Relaxed structures from a DFT study of Mo on an outer site of N in free-standing monolayer MoSi2N4

They can include metastable forms and reference structures, such as a clean host or a free molecule. Learned potentials proposed many of the starting structures, and made any amorphous part.

A slab (Mo37N143Si72, charge -1, net moment 2 μB), relaxed in r2SCAN+rVV10:
252
Lattice="17.3378 0 0 -8.6689 15.015 0 0 0 23" pbc="T T F"
N 4.328 0.835 7.436
N 7.22 0.834 7.413
N 10.114 0.832 7.403
N 13.008 0.834 7.413
N 15.899 0.835 7.435
N 0.002 3.331 7.44
N 2.887 3.331 7.44
N 5.776 3.336 7.416
N 8.668 3.337 7.401
N 11.56 3.337 7.401
N 14.451 3.336 7.415
N -1.443 5.835 7.42
N 1.445 5.831 7.429
N 4.332 5.835 7.42
N 7.223 5.841 7.404
N 10.114 5.842 7.4
N 13.005 5.841 7.404
N -2.89 8.343 7.411
N 0 8.338 7.419
N 2.889 8.338 7.419
N 5.779 8.343 7.411
N 8.669 8.346 7.406
N 11.558 8.346 7.406
N -4.338 10.849 7.42
N -1.447 10.845 7.416
N 1.445 10.842 7.417
N 4.336 10.845 7.416
N 7.227 10.849 7.42
N 10.114 10.85 7.42
N -2.896 13.349 7.424
N -0.002 13.346 7.413
N 2.891 13.346 7.413
N 5.785 13.349 7.424
N -5.784 13.352 7.439
N 8.673 13.352 7.439
N 1.445 0.835 7.454
Si 5.776 1.669 7.924
Si 8.668 1.668 7.906
Si 11.559 1.668 7.906
Si 14.451 1.669 7.924
Si -1.443 4.167 7.93
Si 1.445 4.165 7.945
Si 4.333 4.167 7.93
Si 7.223 4.171 7.907
Si 10.114 4.172 7.901
Si 13.005 4.172 7.907
Si -2.889 6.673 7.913
Si 0 6.669 7.926
Si 2.889 6.669 7.926
Si 5.778 6.673 7.913
Si 8.668 6.676 7.904
Si 11.559 6.676 7.904
Si -4.335 9.179 7.914
Si -1.445 9.175 7.918
Si 1.445 9.173 7.921
Si 4.334 9.175 7.918
Si 7.224 9.179 7.914
Si 10.114 9.18 7.912
Si -5.782 11.683 7.931
Si -2.892 11.681 7.923
Si -0.001 11.678 7.918
Si 2.89 11.678 7.918
Si 5.781 11.68 7.922
Si 8.671 11.683 7.931
Si -4.339 14.184 7.94
Si -1.448 14.181 7.919
Si 1.445 14.18 7.913
Si 4.337 14.181 7.919
Si 7.228 14.184 7.94
Si 0.002 1.667 7.957
Si 2.888 1.667 7.957
Si -7.224 14.184 7.959
N 8.67 1.667 9.636
N 11.557 1.667 9.636
N 7.224 4.175 9.637
N 10.114 4.175 9.631
N 13.003 4.175 9.636
N -2.888 6.674 9.644
N 5.777 6.674 9.644
N 8.669 6.678 9.635
N 11.559 6.678 9.635
N -4.334 9.179 9.644
N -1.443 9.175 9.649
N 4.333 9.175 9.649
N 7.223 9.179 9.644
N 10.114 9.18 9.642
N 0 11.677 9.649
N 2.889 11.677 9.649
N -1.445 14.18 9.65
N 1.445 14.179 9.644
N 4.335 14.18 9.649
N 0.003 1.664 9.69
N 2.886 1.664 9.69
N 5.775 1.67 9.654
N 14.452 1.67 9.653
N -1.442 4.165 9.66
N 1.445 4.159 9.676
N 4.332 4.165 9.66
N 0.001 6.668 9.656
N 2.888 6.668 9.656
N 1.445 9.172 9.652
N -5.785 11.686 9.662
N -2.89 11.679 9.653
N 5.779 11.679 9.653
N 8.674 11.686 9.662
N -7.224 14.189 9.692
N -4.34 14.184 9.67
N 7.23 14.184 9.67
Mo -0.001 0.003 10.941
Mo 2.89 0.003 10.941
Mo 5.783 0.001 10.899
Mo 8.67 0.001 10.888
Mo 11.557 0.001 10.888
Mo 14.444 0.001 10.899
Mo 1.444 2.494 10.943
Mo 4.335 2.5 10.919
Mo 7.23 2.507 10.88
Mo 10.114 2.506 10.876
Mo 12.997 2.507 10.88
Mo 15.892 2.5 10.918
Mo -0.001 5.001 10.908
Mo 2.891 5.001 10.908
Mo 5.782 5.006 10.889
Mo 8.67 5.009 10.878
Mo 11.557 5.009 10.878
Mo 14.445 5.006 10.889
Mo -4.335 7.509 10.884
Mo -1.445 7.506 10.894
Mo 1.445 7.504 10.9
Mo 4.334 7.506 10.894
Mo 7.225 7.509 10.884
Mo 10.114 7.51 10.881
Mo -5.78 10.011 10.891
Mo -2.889 10.009 10.893
Mo 0 10.008 10.895
Mo 2.889 10.008 10.895
Mo 5.778 10.009 10.893
Mo 8.67 10.011 10.891
Mo -7.224 12.521 10.926
Mo -4.334 12.512 10.904
Mo -1.444 12.512 10.896
Mo 1.445 12.512 10.893
Mo 4.333 12.512 10.896
Mo 7.223 12.512 10.903
N 5.809 1.678 12.128
N 8.677 1.675 12.124
N 11.55 1.675 12.124
N 14.418 1.678 12.128
N -1.46 4.179 12.144
N 4.349 4.179 12.144
N 7.234 4.176 12.125
N 10.114 4.176 12.12
N 12.993 4.176 12.125
N -2.896 6.676 12.132
N -0.003 6.673 12.145
N 2.892 6.673 12.145
N 5.786 6.676 12.132
N 8.671 6.675 12.125
N 11.556 6.675 12.125
N -4.335 9.172 12.132
N -1.445 9.173 12.138
N 1.445 9.174 12.141
N 4.334 9.173 12.138
N 7.224 9.172 12.132
N 10.114 9.172 12.132
N -5.775 11.665 12.144
N -2.886 11.673 12.142
N 0.002 11.677 12.139
N 2.888 11.677 12.139
N 5.775 11.673 12.141
N 8.664 11.665 12.144
N -1.438 14.182 12.139
N 1.445 14.182 12.134
N 4.327 14.182 12.139
N -0.007 1.664 12.202
N 2.896 1.664 12.202
N 1.445 4.172 12.16
N -7.224 14.197 12.208
N -4.32 14.172 12.151
N 7.209 14.172 12.151
Si 5.83 1.67 13.859
Si 8.685 1.672 13.857
Si 11.542 1.672 13.857
Si 14.397 1.67 13.859
Si -1.464 4.185 13.88
Si 1.445 4.153 13.898
Si 4.354 4.185 13.881
Si 7.235 4.177 13.859
Si 10.114 4.177 13.853
Si 12.992 4.177 13.859
Si -2.896 6.679 13.865
Si -0.001 6.667 13.881
Si 2.89 6.667 13.881
Si 5.786 6.679 13.865
Si 8.671 6.677 13.857
Si 11.556 6.677 13.857
Si -4.332 9.172 13.865
Si -1.442 9.171 13.872
Si 1.445 9.171 13.875
Si 4.332 9.171 13.872
Si 7.222 9.172 13.865
Si 10.114 9.177 13.865
Si -5.77 11.669 13.878
Si -2.883 11.672 13.877
Si 0.002 11.674 13.873
Si 2.887 11.674 13.873
Si 5.773 11.672 13.877
Si 8.659 11.669 13.878
Si -4.314 14.177 13.893
Si -1.435 14.179 13.875
Si 1.445 14.178 13.868
Si 4.325 14.179 13.875
Si 7.204 14.177 13.892
Si -0.025 1.639 13.992
Si 2.914 1.639 13.992
Si -7.224 14.229 13.993
N 4.459 0.816 14.354
N 7.268 0.834 14.367
N 10.114 0.832 14.363
N 12.959 0.834 14.367
N 15.768 0.816 14.353
N 5.806 3.344 14.363
N 8.679 3.341 14.357
N 11.549 3.342 14.357
N 14.421 3.343 14.363
N -0.039 3.399 14.394
N 2.929 3.398 14.394
N 1.445 5.845 14.381
N 7.232 5.845 14.361
N 10.114 5.843 14.358
N 12.995 5.845 14.361
N -1.462 5.858 14.374
N 4.352 5.858 14.374
N -2.891 8.342 14.368
N 0 8.34 14.375
N 2.889 8.34 14.375
N 5.78 8.342 14.368
N 8.669 8.34 14.363
N 11.558 8.34 14.363
N -4.323 10.826 14.372
N -1.437 10.836 14.374
N 1.445 10.839 14.374
N 4.327 10.836 14.374
N 7.213 10.826 14.372
N 10.114 10.835 14.371
N -5.735 13.303 14.382
N -2.863 13.33 14.379
N 0.008 13.34 14.372
N 2.881 13.34 14.371
N 5.752 13.33 14.379
N 8.625 13.303 14.382
Mo 1.443 0.966 15.6

A slab (Mo37N143Si72, charge -1, net moment 2 μB), relaxed in HSE06:
252
Lattice="17.2989 0 0 -8.6494 14.9813 0 0 0 23" pbc="T T F"
N 4.318 0.833 7.448
N 7.203 0.832 7.425
N 10.091 0.83 7.415
N 12.979 0.832 7.425
N 15.864 0.833 7.448
N 5.763 3.328 7.427
N 8.648 3.329 7.412
N 11.534 3.329 7.412
N 14.419 3.328 7.427
N -1.44 5.822 7.431
N 1.441 5.817 7.441
N 4.323 5.822 7.431
N 7.206 5.827 7.415
N 10.091 5.828 7.411
N 12.975 5.827 7.415
N -2.883 8.324 7.422
N 0 8.319 7.43
N 2.883 8.319 7.43
N 5.766 8.324 7.422
N 8.649 8.327 7.417
N 11.533 8.327 7.417
N -4.328 10.825 7.431
N -1.444 10.82 7.428
N 1.441 10.817 7.428
N 4.327 10.82 7.428
N 7.211 10.825 7.431
N 10.091 10.825 7.431
N -2.889 13.319 7.436
N -0.002 13.316 7.425
N 2.885 13.316 7.425
N 5.772 13.319 7.436
N 1.441 0.833 7.466
N 0.002 3.323 7.452
N 2.881 3.323 7.452
N -5.771 13.322 7.451
N 8.654 13.322 7.451
Si 5.763 1.665 7.938
Si 8.648 1.664 7.919
Si 11.533 1.664 7.919
Si 14.419 1.665 7.938
Si -1.44 4.158 7.943
Si 4.323 4.158 7.943
Si 7.206 4.162 7.919
Si 10.091 4.162 7.914
Si 12.975 4.162 7.919
Si -2.882 6.658 7.926
Si 0.001 6.653 7.938
Si 2.882 6.653 7.938
Si 5.765 6.658 7.926
Si 8.649 6.661 7.917
Si 11.533 6.661 7.917
Si -4.325 9.158 7.926
Si -1.442 9.154 7.93
Si 1.441 9.152 7.933
Si 4.325 9.154 7.93
Si 7.208 9.158 7.926
Si 10.091 9.159 7.924
Si -5.769 11.657 7.944
Si -2.886 11.654 7.935
Si -0.001 11.651 7.931
Si 2.884 11.651 7.931
Si 5.768 11.654 7.935
Si 8.652 11.657 7.944
Si -1.444 14.149 7.932
Si 1.441 14.148 7.926
Si 4.327 14.149 7.932
Si 0.002 1.663 7.972
Si 2.881 1.663 7.972
Si 1.441 4.155 7.959
Si -7.208 14.152 7.973
Si -4.329 14.152 7.954
Si 7.212 14.152 7.954
N 8.651 1.663 9.648
N 11.531 1.663 9.648
N 7.208 4.165 9.649
N 10.091 4.165 9.644
N 12.974 4.165 9.649
N 8.649 6.662 9.647
N 11.533 6.662 9.647
N 0.004 1.66 9.704
N 2.879 1.66 9.704
N 5.762 1.666 9.667
N 14.42 1.666 9.667
N 1.441 4.148 9.689
N -1.439 4.155 9.673
N 4.322 4.155 9.673
N -2.882 6.659 9.656
N 0.001 6.652 9.669
N 2.882 6.652 9.669
N 5.764 6.659 9.656
N -4.324 9.158 9.656
N -1.44 9.154 9.661
N 1.441 9.151 9.664
N 4.323 9.154 9.661
N 7.207 9.158 9.656
N 10.091 9.159 9.654
N -5.772 11.66 9.674
N -2.884 11.653 9.666
N 0 11.65 9.662
N 2.883 11.65 9.662
N 5.767 11.653 9.665
N 8.655 11.66 9.674
N -1.442 14.148 9.662
N 1.441 14.147 9.656
N 4.325 14.148 9.662
N -7.208 14.158 9.705
N -4.331 14.153 9.683
N 7.214 14.153 9.683
Mo 0 0.003 10.941
Mo 2.883 0.003 10.941
Mo 5.77 0.001 10.899
Mo 8.651 0.001 10.887
Mo 11.531 0.001 10.887
Mo 14.412 0.001 10.899
Mo 1.441 2.488 10.945
Mo 4.325 2.494 10.919
Mo 7.214 2.502 10.879
Mo 10.091 2.5 10.876
Mo 12.968 2.502 10.879
Mo 15.857 2.494 10.919
Mo -0.001 4.989 10.908
Mo 2.884 4.989 10.908
Mo 5.769 4.994 10.888
Mo 8.651 4.998 10.877
Mo 11.531 4.998 10.877
Mo 14.412 4.994 10.888
Mo -4.326 7.492 10.883
Mo -1.442 7.489 10.893
Mo 1.441 7.487 10.899
Mo 4.325 7.489 10.893
Mo 7.209 7.492 10.883
Mo 10.091 7.493 10.88
Mo -5.767 9.988 10.89
Mo -2.883 9.986 10.892
Mo 0 9.985 10.894
Mo 2.883 9.985 10.894
Mo 5.765 9.986 10.892
Mo 8.65 9.988 10.89
Mo -7.208 12.492 10.924
Mo -4.324 12.483 10.903
Mo -1.441 12.484 10.895
Mo 1.441 12.483 10.892
Mo 4.324 12.484 10.895
Mo 7.207 12.483 10.903
N 5.796 1.674 12.115
N 8.657 1.671 12.11
N 11.525 1.671 12.11
N 14.386 1.674 12.115
N -1.457 4.17 12.13
N 1.442 4.164 12.146
N 4.34 4.17 12.13
N 7.218 4.167 12.111
N 10.091 4.166 12.106
N 12.964 4.167 12.111
N -2.89 6.66 12.117
N -0.003 6.658 12.131
N 2.886 6.658 12.13
N 5.773 6.66 12.117
N 8.652 6.66 12.11
N 11.53 6.66 12.11
N -4.325 9.151 12.118
N -1.442 9.153 12.124
N 1.441 9.154 12.126
N 4.325 9.153 12.124
N 7.208 9.151 12.118
N 10.091 9.151 12.117
N -5.762 11.638 12.129
N -2.879 11.646 12.127
N 5.762 11.646 12.127
N 8.645 11.639 12.129
N 0.002 11.65 12.125
N 2.881 11.65 12.125
N -4.31 14.14 12.138
N -1.434 14.15 12.125
N 4.317 14.15 12.125
N 7.193 14.139 12.138
N 1.441 14.15 12.12
N -0.007 1.66 12.19
N 2.89 1.66 12.19
N -7.208 14.164 12.192
Si 5.817 1.667 13.845
Si 8.665 1.668 13.843
Si 11.517 1.668 13.843
Si 14.364 1.667 13.845
Si 7.219 4.168 13.845
Si 10.091 4.168 13.838
Si 12.963 4.168 13.845
Si 8.652 6.662 13.843
Si 11.53 6.662 13.843
Si 1.442 4.142 13.885
Si -1.46 4.175 13.865
Si 4.343 4.175 13.865
Si -2.89 6.664 13.85
Si -0.001 6.651 13.866
Si 2.884 6.651 13.866
Si 5.772 6.664 13.85
Si 1.442 9.15 13.86
Si -4.323 9.151 13.851
Si -1.439 9.15 13.857
Si 4.322 9.151 13.857
Si 7.206 9.151 13.851
Si 10.091 9.156 13.851
Si -5.757 11.642 13.863
Si -2.877 11.645 13.863
Si 0.002 11.648 13.858
Si 2.881 11.648 13.858
Si 5.76 11.646 13.863
Si 8.641 11.643 13.863
Si -4.306 14.146 13.88
Si -1.433 14.147 13.861
Si 1.442 14.146 13.854
Si 4.316 14.147 13.861
Si 7.189 14.146 13.879
Si -0.026 1.634 13.985
Si 2.908 1.633 13.984
Si -7.207 14.197 13.975
N 4.45 0.815 14.343
N 15.731 0.814 14.343
N 8.659 3.334 14.344
N 11.523 3.334 14.344
N 7.216 5.831 14.348
N 10.091 5.829 14.344
N 12.966 5.831 14.348
N 8.65 8.321 14.35
N 11.532 8.321 14.35
N 7.252 0.832 14.354
N 10.091 0.83 14.351
N 12.93 0.832 14.354
N 5.793 3.337 14.35
N 14.388 3.337 14.35
N -0.039 3.39 14.381
N 2.922 3.389 14.381
N -1.459 5.845 14.361
N 1.442 5.831 14.368
N 4.342 5.844 14.361
N -2.884 8.323 14.355
N 0 8.321 14.362
N 2.883 8.321 14.362
N 5.767 8.323 14.355
N -4.314 10.802 14.359
N -1.434 10.811 14.361
N 1.442 10.814 14.36
N 4.318 10.811 14.36
N 7.197 10.802 14.359
N 10.091 10.81 14.357
N -5.724 13.272 14.37
N -2.857 13.3 14.367
N 0.008 13.31 14.359
N 2.875 13.31 14.359
N 5.74 13.3 14.367
N 8.608 13.273 14.37
Mo 1.44 0.955 15.589

A slab (Mo37N143Si72, charge -1, net moment 4 μB), relaxed in HSE06:
252
Lattice="17.2989 0 0 -8.6494 14.9813 0 0 0 23" pbc="T T F"
N 10.091 0.832 7.345
N 8.648 3.328 7.341
N 11.533 3.328 7.341
N 7.206 5.826 7.341
N 10.091 5.826 7.338
N 12.975 5.826 7.341
N -2.883 8.323 7.345
N 5.765 8.323 7.344
N 8.649 8.324 7.34
N 11.533 8.324 7.341
N 1.441 0.832 7.378
N 4.319 0.833 7.367
N 7.204 0.833 7.352
N 12.978 0.833 7.352
N 15.862 0.833 7.367
N 0.002 3.324 7.367
N 2.881 3.324 7.367
N 5.763 3.328 7.351
N 14.418 3.328 7.351
N -1.44 5.823 7.351
N 1.441 5.821 7.358
N 4.323 5.823 7.351
N 0 8.321 7.35
N 2.883 8.321 7.35
N -4.327 10.823 7.351
N -1.443 10.821 7.35
N 1.441 10.82 7.351
N 4.326 10.821 7.35
N 7.21 10.823 7.351
N 10.091 10.823 7.351
N -5.77 13.321 7.367
N -2.888 13.319 7.358
N -0.002 13.318 7.35
N 2.885 13.318 7.35
N 5.771 13.32 7.358
N 8.652 13.321 7.367
Si 8.648 1.664 7.849
Si 11.534 1.664 7.849
Si 7.206 4.161 7.847
Si 10.091 4.161 7.843
Si 12.975 4.161 7.847
Si -2.882 6.658 7.849
Si 5.765 6.658 7.849
Si 8.649 6.659 7.843
Si 11.533 6.659 7.843
Si -4.325 9.157 7.849
Si 7.208 9.157 7.848
Si 10.091 9.157 7.847
Si 0.002 1.663 7.885
Si 2.881 1.663 7.885
Si 5.763 1.665 7.862
Si 14.419 1.665 7.863
Si -1.44 4.159 7.863
Si 1.441 4.157 7.873
Si 4.323 4.159 7.862
Si 0 6.656 7.857
Si 2.882 6.656 7.857
Si -1.442 9.155 7.853
Si 1.441 9.154 7.855
Si 4.325 9.155 7.852
Si -5.768 11.655 7.862
Si -2.885 11.654 7.857
Si -0.001 11.653 7.855
Si 2.884 11.653 7.855
Si 5.768 11.654 7.857
Si 8.651 11.655 7.862
Si -1.444 14.15 7.858
Si 1.441 14.149 7.853
Si 4.327 14.15 7.858
Si -7.208 14.151 7.884
Si -4.329 14.151 7.873
Si 7.211 14.151 7.873
N 0.004 1.662 9.616
N 2.879 1.662 9.616
N 5.76 1.665 9.593
N 8.649 1.663 9.579
N 11.533 1.663 9.579
N 14.422 1.665 9.593
N -1.439 4.156 9.593
N 1.441 4.155 9.603
N 4.322 4.156 9.593
N 7.207 4.161 9.577
N 10.091 4.161 9.573
N 12.974 4.161 9.577
N -2.882 6.659 9.579
N 0.001 6.656 9.588
N 2.882 6.657 9.588
N 5.765 6.659 9.579
N 8.649 6.658 9.573
N 11.533 6.658 9.573
N -4.324 9.156 9.579
N -1.441 9.156 9.583
N 1.441 9.155 9.586
N 4.324 9.156 9.583
N 7.207 9.156 9.579
N 10.091 9.156 9.577
N -5.77 11.657 9.592
N -2.885 11.654 9.588
N -0.001 11.653 9.586
N 2.883 11.653 9.586
N 5.767 11.654 9.588
N 8.653 11.657 9.592
N -1.444 14.149 9.588
N 1.441 14.148 9.584
N 4.327 14.149 9.588
N -7.208 14.154 9.616
N -4.331 14.152 9.603
N 7.213 14.152 9.603
Mo 5.766 0.001 10.824
Mo 8.649 0 10.815
Mo 11.532 0.001 10.815
Mo 14.416 0.001 10.825
Mo -1.438 2.495 10.837
Mo 4.321 2.495 10.837
Mo 7.209 2.499 10.811
Mo 10.091 2.498 10.807
Mo 12.973 2.499 10.811
Mo -0.001 4.993 10.825
Mo 2.884 4.993 10.825
Mo 5.768 4.994 10.811
Mo 8.65 4.994 10.805
Mo 11.531 4.994 10.805
Mo 14.413 4.994 10.811
Mo -4.326 7.49 10.807
Mo -1.442 7.491 10.815
Mo 1.441 7.49 10.819
Mo 4.325 7.491 10.815
Mo 7.208 7.49 10.807
Mo 10.091 7.49 10.805
Mo -2.884 9.987 10.815
Mo 0 9.988 10.816
Mo 2.883 9.988 10.816
Mo 5.766 9.987 10.814
Mo 8.65 9.986 10.811
Mo 11.531 9.986 10.811
Mo -7.208 12.488 10.837
Mo -4.326 12.484 10.824
Mo -1.442 12.485 10.819
Mo 1.441 12.485 10.817
Mo 4.325 12.485 10.819
Mo 7.209 12.484 10.824
Mo 0.003 0.002 10.854
Mo 2.88 0.002 10.854
Mo 1.442 2.493 10.854
N 5.78 1.67 12.048
N 8.653 1.668 12.041
N 11.528 1.668 12.041
N 14.401 1.67 12.049
N -1.454 4.171 12.048
N 4.336 4.171 12.048
N 7.213 4.165 12.039
N 10.091 4.163 12.036
N 12.968 4.165 12.039
N -2.889 6.66 12.04
N -0.003 6.662 12.05
N 2.885 6.662 12.05
N 5.771 6.66 12.04
N 8.651 6.657 12.036
N 11.531 6.658 12.036
N 7.209 9.15 12.04
N 10.091 9.149 12.039
N -4.326 9.15 12.04
N -1.443 9.155 12.046
N 1.441 9.156 12.048
N 4.325 9.155 12.046
N -5.764 11.637 12.048
N -2.882 11.648 12.05
N 5.765 11.649 12.05
N 8.647 11.637 12.048
N 0 11.652 12.048
N 2.882 11.652 12.048
N 1.441 14.15 12.046
N 0.008 1.66 12.101
N 2.875 1.66 12.101
N 1.441 4.171 12.06
N -4.317 14.144 12.06
N -1.438 14.15 12.05
N 4.32 14.15 12.05
N 7.2 14.144 12.06
N -7.208 14.159 12.1
Si 5.785 1.667 13.783
Si 8.656 1.666 13.775
Si 11.526 1.666 13.775
Si 14.397 1.667 13.783
Si -1.453 4.176 13.783
Si 1.441 4.164 13.801
Si 4.335 4.176 13.783
Si 7.212 4.164 13.774
Si 10.091 4.163 13.77
Si 12.969 4.164 13.774
Si -2.888 6.663 13.774
Si -0.002 6.66 13.786
Si 2.885 6.66 13.786
Si 5.77 6.663 13.774
Si 8.65 6.658 13.769
Si 11.531 6.658 13.769
Si -4.323 9.149 13.774
Si 7.206 9.149 13.774
Si -1.441 9.155 13.78
Si 1.441 9.156 13.783
Si 4.324 9.156 13.78
Si 10.091 9.15 13.773
Si -5.759 11.635 13.783
Si -2.882 11.65 13.786
Si 8.642 11.636 13.783
Si 0 11.652 13.783
Si 2.883 11.652 13.783
Si 5.765 11.65 13.786
Si -4.322 14.147 13.8
Si -1.439 14.149 13.786
Si 1.441 14.149 13.781
Si 4.322 14.149 13.786
Si 7.205 14.148 13.801
Si 0.028 1.649 13.88
Si 2.855 1.648 13.881
Si -7.207 14.181 13.879
N 4.387 0.826 14.285
N 7.229 0.834 14.28
N 10.091 0.832 14.277
N 12.952 0.834 14.281
N 15.795 0.827 14.285
N 5.78 3.337 14.277
N 8.654 3.332 14.273
N 11.527 3.332 14.273
N 14.401 3.337 14.277
N -0.027 3.386 14.284
N 2.909 3.385 14.284
N -1.454 5.844 14.28
N 1.442 5.842 14.286
N 4.336 5.844 14.28
N 7.212 5.829 14.272
N 10.091 5.826 14.27
N 12.969 5.829 14.273
N -2.883 8.323 14.277
N -0.001 8.327 14.282
N 2.884 8.327 14.282
N 5.766 8.323 14.277
N 8.649 8.317 14.272
N 11.533 8.317 14.272
N -4.315 10.8 14.28
N -1.438 10.817 14.282
N 1.441 10.82 14.283
N 4.321 10.817 14.282
N 7.198 10.801 14.28
N 10.091 10.804 14.276
N -5.73 13.265 14.285
N -2.869 13.308 14.286
N 0.004 13.315 14.283
N 2.879 13.315 14.283
N 5.752 13.309 14.286
N 8.614 13.267 14.285
Mo 1.44 0.83 15.662
